Relaxed crystal structures

Pu2Pt3 (Fdd2), relaxed in r2SCAN:
{"group": "Fdd2", "cell": {"a": 9.611, "b": 15.001, "c": 5.779}, "sites": [["Pu", "16b", 0.0743, 0.2003, 0], ["Pt", "8a", 0, 0, 0.14], ["Pt", "16b", 0.0584, 0.1211, 0.5049]]}

Pu2Pt3 (Cmce), relaxed in r2SCAN:
{"group": "Cmce", "cell": {"a": 5.532, "b": 8.993, "c": 8.513}, "sites": [["Pu", "8f", 0, 0.1551, 0.4136], ["Pt", "4a", 0, 0, 0], ["Pt", "8e", 0.25, 0.399, 0.25]]}
